Relaxed structures from a DFT study of an ordered monolayer of the phosphonic acid C4H11O3P (R-PO(OH)2 → RPO3* + H2, R = butyl) on bare Cu(111)

They can include metastable forms, forms that only their symmetry keeps from distorting, and reference structures, such as a clean host or a free molecule. Many lattices were held, and may come from another functional. Learned potentials proposed many of the starting structures, and made any amorphous part.

A slab (8 C, 28 Cu, 18 H, 6 O and 2 P atoms), relaxed in rev-vdW-DF2 with the first 14 atoms held:
62
Lattice="-6.2938 6.5407 0 -3.7763 -2.1802 0 0 0 36" pbc="T T F"
Cu -3.776 -0.727 1
Cu -1.259 -0.727 1
Cu -5.035 1.453 1
Cu -2.518 1.453 1
Cu -8.811 3.634 1
Cu -6.294 3.634 1
Cu -3.776 3.634 1
Cu -2.518 -1.453 3.055
Cu -6.294 0.727 3.055
Cu -3.776 0.727 3.055
Cu -1.259 0.727 3.055
Cu -7.553 2.907 3.055
Cu -5.035 2.907 3.055
Cu -6.294 5.087 3.055
Cu -2.51 -0.008 5.137
Cu -7.551 4.378 5.117
Cu -5.031 -0.001 5.162
Cu -0.017 -0.01 5.185
Cu -6.281 2.198 5.179
Cu -3.758 2.197 5.189
Cu -5.021 4.375 5.157
Cu -3.741 -0.77 7.174
Cu -2.455 1.412 7.212
Cu -5.058 1.461 7.214
Cu -8.764 3.729 7.164
Cu -6.26 3.749 7.184
Cu -3.778 3.645 7.265
O -2.779 0.121 8.783
O -7.397 4.228 8.776
O -4.955 1.378 9.141
O -4.076 3.959 9.169
Cu -0.818 -0.423 9.352
P -3.974 0.422 9.83
P -7.877 3.134 9.881
O -4.593 -0.902 10.231
O -9.239 3.58 10.391
H -5.853 2.633 10.994
H -2.833 2.059 11.168
C -6.77 3.159 11.304
C -3.413 1.15 11.383
H -6.494 4.211 11.474
H -1.75 -0.184 11.797
H -4.356 1.462 11.87
C -2.664 0.175 12.298
H -3.921 3.702 12.415
H -3.292 -0.714 12.478
C -7.412 2.575 12.57
H -8.349 3.124 12.775
H -1.727 1.765 13.428
C -2.268 0.82 13.627
H -5.567 2.106 13.607
C -6.491 2.687 13.787
H -6.17 3.737 13.897
H -6.761 6.18 13.94
H -3.18 1.1 14.189
C -1.396 -0.102 14.478
H -1.92 -1.045 14.707
H -3.664 3.333 15.019
C -7.146 2.213 15.083
H -8.056 2.798 15.303
H -1.112 0.368 15.434
H -6.463 2.322 15.94

A slab (8 C, 28 Cu, 18 H, 6 O and 2 P atoms), relaxed in rev-vdW-DF2 with the first 14 atoms held:
62
Lattice="-6.2938 6.5407 0 -3.7763 -2.1802 0 0 0 36" pbc="T T F"
Cu -3.776 -0.727 1
Cu -1.259 -0.727 1
Cu -5.035 1.453 1
Cu -2.518 1.453 1
Cu -8.811 3.634 1
Cu -6.294 3.634 1
Cu -3.776 3.634 1
Cu -2.518 -1.453 3.055
Cu -6.294 0.727 3.055
Cu -3.776 0.727 3.055
Cu -1.259 0.727 3.055
Cu -7.553 2.907 3.055
Cu -5.035 2.907 3.055
Cu -6.294 5.087 3.055
Cu -3.747 -2.16 5.146
Cu -5.015 0.002 5.147
Cu -2.535 0.024 5.105
Cu -7.548 4.346 5.14
Cu -6.279 2.176 5.205
Cu -3.78 2.188 5.179
Cu -5.022 4.381 5.221
Cu -1.295 -0.691 7.014
Cu -2.459 1.435 7.158
Cu -6.305 3.605 7.233
Cu -4.95 1.405 7.269
Cu -3.784 3.624 7.294
Cu -8.839 3.695 7.326
O -1.485 -0.515 8.898
O -5.227 0.127 8.851
Cu -3.375 -0.364 9.103
O -3.817 3.032 9.157
O -6.485 3.793 9.154
O -9.184 3.921 9.38
P -6.643 5.227 9.665
P -2.641 2.437 9.958
O -2.918 1.081 10.586
H -5.698 2.36 10.794
C -5.905 1.385 11.267
H -8.211 5.097 11.36
C -7.115 5.18 11.4
H -4.95 0.995 11.657
H -4.25 -1.415 11.752
H -6.745 4.224 11.798
H -4.086 4.169 11.995
C -0.417 -0.192 12.303
C -6.956 1.483 12.383
H -9.439 4.043 12.624
H -3.493 2.648 12.684
H -2.355 0.092 13.172
H -6.092 3.234 13.34
C -1.331 -0.113 13.528
C -6.432 2.222 13.618
H -5.529 1.703 13.988
H -7.655 5.439 14.025
H -4.613 -0.239 14.052
H -8.374 2.839 14.409
C -4.683 -1.228 14.535
C -7.459 2.32 14.745
H -3.696 -1.453 14.971
H -3.981 3.5 15.099
H -1.63 1.034 15.363
H -7.057 2.877 15.607

A slab (8 C, 28 Cu, 18 H, 6 O and 2 P atoms), relaxed in rev-vdW-DF2 with the first 14 atoms held:
62
Lattice="-6.2938 6.5407 0 -3.7763 -2.1802 0 0 0 36" pbc="T T F"
Cu -3.776 -0.727 1
Cu -1.259 -0.727 1
Cu -5.035 1.453 1
Cu -2.518 1.453 1
Cu -8.811 3.634 1
Cu -6.294 3.634 1
Cu -3.776 3.634 1
Cu -2.518 -1.453 3.055
Cu -6.294 0.727 3.055
Cu -3.776 0.727 3.055
Cu -1.259 0.727 3.055
Cu -7.553 2.907 3.055
Cu -5.035 2.907 3.055
Cu -6.294 5.087 3.055
Cu -3.794 -2.145 5.083
Cu -7.498 4.376 5.146
Cu -5.037 0.003 5.188
Cu -2.527 -0.012 5.152
Cu -6.272 2.207 5.236
Cu -3.777 2.173 5.172
Cu -5.031 4.372 5.165
Cu -8.806 3.794 7.038
Cu -1.192 -0.663 7.174
Cu -2.565 1.39 7.161
Cu -3.799 3.629 7.192
Cu -5.062 1.391 7.284
Cu -6.323 3.652 7.57
O -9.507 3.856 8.892
O -2.127 0.914 9.009
O -4.545 3.773 8.98
Cu -2.727 -0.851 9.149
O -5.158 1.094 9.18
O -7.095 3.744 9.563
P -8.4 2.972 9.678
P -5.34 -0.172 10.033
O -4.07 -0.689 10.699
H -3.78 2.272 10.82
C -2.794 2.365 11.307
H -6.275 5.346 11.315
C -5.232 5 11.373
H -6.422 1.257 11.537
H -5.267 3.922 11.597
H -8.17 4.652 12.192
H -2.881 0.467 12.344
C -8.271 3.588 12.471
C -2.7 1.528 12.587
H -7.248 3.192 12.601
H -1.679 1.6 13.003
H -4.734 1.953 13.192
C -3.718 1.994 13.632
H -6.251 6.155 13.652
C -9.05 3.474 13.785
H -3.532 3.058 13.874
H -5.502 4.589 13.974
H -3.908 0.104 14.705
C -3.684 1.163 14.914
H -8.099 5.124 14.855
C -8.326 4.056 14.996
H -7.371 3.533 15.179
H -2.688 1.204 15.386
H -4.419 1.524 15.652
H -8.939 3.96 15.906

A slab (8 C, 28 Cu, 18 H, 6 O and 2 P atoms), relaxed in rev-vdW-DF2 with the first 14 atoms held:
62
Lattice="-6.2938 6.5407 0 -3.7763 -2.1802 0 0 0 36" pbc="T T F"
Cu -3.776 -0.727 1
Cu -1.259 -0.727 1
Cu -5.035 1.453 1
Cu -2.518 1.453 1
Cu -8.811 3.634 1
Cu -6.294 3.634 1
Cu -3.776 3.634 1
Cu -2.518 -1.453 3.055
Cu -6.294 0.727 3.055
Cu -3.776 0.727 3.055
Cu -1.259 0.727 3.055
Cu -7.553 2.907 3.055
Cu -5.035 2.907 3.055
Cu -6.294 5.087 3.055
Cu -5.071 0.035 5.117
Cu -2.482 0.041 5.147
Cu -6.301 6.52 5.08
Cu -6.287 2.217 5.202
Cu -3.747 2.191 5.202
Cu -5.041 4.339 5.165
Cu -7.542 4.37 5.22
Cu -3.852 -0.751 6.974
Cu -8.899 3.628 7.133
Cu -5.002 1.499 7.199
Cu -3.763 3.657 7.218
Cu -1.326 -0.701 7.329
Cu -6.345 3.615 7.524
Cu -2.452 1.556 7.63
O -2.834 -0.765 8.666
O -5.786 5.05 8.841
O -4.082 1.425 8.951
O -7.119 2.273 8.976
O -1.459 1.419 9.432
P -3.91 -0.022 9.567
P -8.341 2.774 9.891
H -5.051 2.693 10.575
O -8.07 4.055 10.599
H -2.225 -0.157 11.133
C -4.98 3.665 11.085
C -3.298 0.045 11.254
H -6.001 3.939 11.409
H -3.404 1.085 11.599
H -3.977 -1.949 11.76
H -6.802 1.073 11.95
C -3.901 -0.959 12.24
C -4.01 3.645 12.273
H -4.921 -0.652 12.532
H -7.608 2.5 12.612
H -4.756 1.79 13.124
H -8.285 5.19 13.12
C -4.545 2.825 13.449
C -3 -1.075 13.472
H -5.521 3.243 13.756
H -2.907 -0.085 13.954
H -6.075 5.617 14.036
H -2.615 2.381 14.376
C -9.774 4.438 14.494
C -3.597 2.806 14.648
H -0.697 0.336 14.897
H -7.197 1.645 15.029
H -9.076 4.366 15.343
H -4.006 2.202 15.473

A slab (4 C, 16 Cu, 9 H, 3 O and 1 P atoms), relaxed in rev-vdW-DF2 with the first 8 atoms held:
33
Lattice="5.035 0 0 2.5175 4.3604 0 0 0 36" pbc="T T F"
Cu 2.518 1.453 1
Cu 5.035 1.453 1
Cu 3.776 3.634 1
Cu 6.294 3.634 1
Cu 1.259 0.727 3.055
Cu 3.776 0.727 3.055
Cu 2.518 2.907 3.055
Cu 5.035 2.907 3.055
Cu 6.29 2.178 5.118
Cu 0.025 0.014 5.17
Cu 3.751 2.199 5.181
Cu 5.031 4.333 5.161
Cu 6.349 3.642 7.145
Cu 2.492 1.375 7.157
Cu 4.979 1.492 7.176
Cu 3.776 3.617 7.936
O 1.999 0.894 9.095
O 4.81 2.16 9.143
O 7.015 3.453 9.062
P 1.264 2.173 9.592
C 1.377 2.216 11.388
H 3.763 0.012 11.464
H 2.454 2.097 11.606
H 0.864 1.321 11.785
H 4.779 3.552 11.897
C 5.877 3.506 12.019
C 6.255 3.606 13.5
H 2.321 3.537 13.59
H 3.666 1.419 13.658
H 5.854 2.731 14.044
H 2.156 0.613 14.135
C 3.255 0.531 14.167
H 3.565 0.577 15.223

A slab (4 C, 16 Cu, 9 H, 3 O and 1 P atoms), relaxed in rev-vdW-DF2 with the first 8 atoms held:
33
Lattice="5.035 0 0 2.5175 4.3604 0 0 0 36" pbc="T T F"
Cu 2.518 1.453 1
Cu 5.035 1.453 1
Cu 3.776 3.634 1
Cu 6.294 3.634 1
Cu 1.259 0.727 3.055
Cu 3.776 0.727 3.055
Cu 2.518 2.907 3.055
Cu 5.035 2.907 3.055
Cu 5.039 4.354 5.125
Cu 0.027 0.02 5.195
Cu 3.782 2.154 5.16
Cu 6.27 2.198 5.157
Cu 2.449 1.417 7.121
Cu 3.834 3.558 7.17
Cu 6.309 3.687 7.188
Cu 5.013 1.411 7.953
O 1.785 1.61 9.006
O 3.997 2.9 9.115
O 6.809 4.162 9.204
P 2.518 2.859 9.6
H 2.829 1.485 11.41
C 2.495 2.536 11.371
H 6.468 2.542 11.668
H 4.29 3.676 11.824
H 5.026 1.013 11.947
C 3.333 3.409 12.309
C 5.137 0.311 12.792
H 4.111 0.044 13.108
H 3.592 2.801 13.195
H 1.888 1.174 13.713
C 0.836 0.965 13.964
H 5.405 1.916 14.268
H 0.834 0.296 14.841

A slab (4 C, 16 Cu, 9 H, 3 O and 1 P atoms), relaxed in rev-vdW-DF2 with the first 8 atoms held:
33
Lattice="5.035 0 0 2.5175 4.3604 0 0 0 36" pbc="T T F"
Cu 2.518 1.453 1
Cu 5.035 1.453 1
Cu 3.776 3.634 1
Cu 6.294 3.634 1
Cu 1.259 0.727 3.055
Cu 3.776 0.727 3.055
Cu 2.518 2.907 3.055
Cu 5.035 2.907 3.055
Cu 0.006 0.007 5.121
Cu 2.538 0.014 5.156
Cu 1.26 2.149 5.164
Cu 3.748 2.188 5.195
Cu 6.317 3.595 7.123
Cu 4.981 1.49 7.197
Cu 3.84 3.705 7.17
Cu 2.548 1.447 7.958
O 6.821 3.105 8.998
O 4.023 4.348 9.141
O 4.341 1.293 9.19
P 2.537 4.338 9.604
H 2.777 2.965 11.435
C 2.464 4.022 11.375
H 6.429 4.049 11.638
H 1.755 0.755 11.89
H 5.034 2.496 11.895
C 0.767 0.525 12.334
C 5.106 1.816 12.762
H 4.066 1.579 13.056
H 3.486 4.287 13.24
H 1.852 2.651 13.716
C 5.822 2.481 13.938
H 5.378 3.455 14.2
H 5.772 1.838 14.833

A slab (4 C, 20 Cu, 9 H, 3 O and 1 P atoms), relaxed in rev-vdW-DF2 with the first 10 atoms held:
37
Lattice="-5.035 4.3604 0 -3.7763 -2.1802 0 0 0 36" pbc="T T F"
Cu -3.776 -0.727 1
Cu -1.259 -0.727 1
Cu -7.552 1.453 1
Cu -5.035 1.453 1
Cu -2.518 1.453 1
Cu -2.518 -1.453 3.055
Cu -6.294 0.727 3.055
Cu -3.776 0.727 3.055
Cu -1.259 0.727 3.055
Cu -5.035 2.907 3.055
Cu -5.029 -0.01 5.084
Cu -2.511 -0.035 5.12
Cu -3.81 2.173 5.113
Cu -5.051 4.31 5.227
Cu -6.324 2.168 5.262
Cu -2.498 1.464 7.021
Cu -3.769 -0.802 7.16
Cu -5.061 1.448 7.237
Cu -7.577 1.4 7.391
Cu -1.3 -0.729 7.493
O -4.255 0.272 8.751
O -3.044 2.421 8.96
O -1.796 0.103 9.31
P -3.067 0.953 9.51
H -5.579 1.572 10.853
H -4.528 2.958 11.133
C -3.511 1.046 11.254
C -4.744 1.932 11.483
H -3.691 0.009 11.589
H -2.636 1.422 11.811
H -7.244 2.527 12.559
H -1.131 -0.458 12.869
C -5.175 1.965 12.949
C -6.39 2.865 13.168
H -5.402 0.937 13.291
H -4.332 2.314 13.575
H -6.706 2.876 14.223

A slab (4 C, 20 Cu, 9 H, 3 O and 1 P atoms), relaxed in rev-vdW-DF2 with the first 10 atoms held:
37
Lattice="-5.035 4.3604 0 -3.7763 -2.1802 0 0 0 36" pbc="T T F"
Cu -3.776 -0.727 1
Cu -1.259 -0.727 1
Cu -7.552 1.453 1
Cu -5.035 1.453 1
Cu -2.518 1.453 1
Cu -2.518 -1.453 3.055
Cu -6.294 0.727 3.055
Cu -3.776 0.727 3.055
Cu -1.259 0.727 3.055
Cu -5.035 2.907 3.055
Cu -5.061 -0.007 5.116
Cu -2.511 -0.01 5.084
Cu -5.032 4.322 5.114
Cu -6.306 2.128 5.233
Cu -3.808 2.171 5.26
Cu -3.745 -0.724 7.024
Cu -2.543 1.454 7.218
Cu -6.278 3.556 7.172
Cu -5.039 1.388 7.424
Cu -7.586 1.447 7.46
O -1.75 0.337 8.725
O -4.362 0.334 9.079
O -8.105 2.378 9.225
P -4.352 -1.163 9.512
H -6.622 3.238 11.217
C -4.764 -1.215 11.265
H -1.973 1.462 11.318
H -4.136 3.168 11.316
H -4.049 -0.567 11.798
C -1.044 -0.436 11.89
C -4.713 3.334 12.243
H -5.409 1.284 12.468
H -1.644 -0.362 12.818
H -7.923 1.89 12.84
C -4.834 2.033 13.032
H -3.843 1.603 13.256
H -5.35 2.196 13.993

A slab (4 C, 20 Cu, 9 H, 3 O and 1 P atoms), relaxed in rev-vdW-DF2 with the first 10 atoms held:
37
Lattice="-5.035 4.3604 0 -3.7763 -2.1802 0 0 0 36" pbc="T T F"
Cu -3.776 -0.727 1
Cu -1.259 -0.727 1
Cu -7.552 1.453 1
Cu -5.035 1.453 1
Cu -2.518 1.453 1
Cu -2.518 -1.453 3.055
Cu -6.294 0.727 3.055
Cu -3.776 0.727 3.055
Cu -1.259 0.727 3.055
Cu -5.035 2.907 3.055
Cu -2.515 -0.072 5.123
Cu -3.8 2.174 5.068
Cu -5.005 -0.004 5.154
Cu -0.019 -0.01 5.178
Cu -6.254 2.146 5.267
Cu -2.585 1.458 6.972
Cu -7.592 1.381 7.183
Cu -3.785 -0.828 7.317
Cu -6.298 3.576 7.323
Cu -5.181 1.411 7.776
O -3.404 0.704 8.671
O -0.966 0.378 9.101
O -5.912 0.535 9.505
P -2.208 1.185 9.598
H -3.083 -1.342 10.93
H -5.673 2.965 11.126
C -2.638 0.764 11.294
H -3.654 1.184 11.403
C -2.612 -0.711 11.705
H -1.974 1.357 11.944
C -6.258 3.112 12.052
H -6.926 1.061 12.275
H -3.248 -0.799 12.606
H -5.718 3.862 12.655
C -6.348 1.806 12.837
H -5.351 1.383 13.045
H -6.852 1.964 13.806
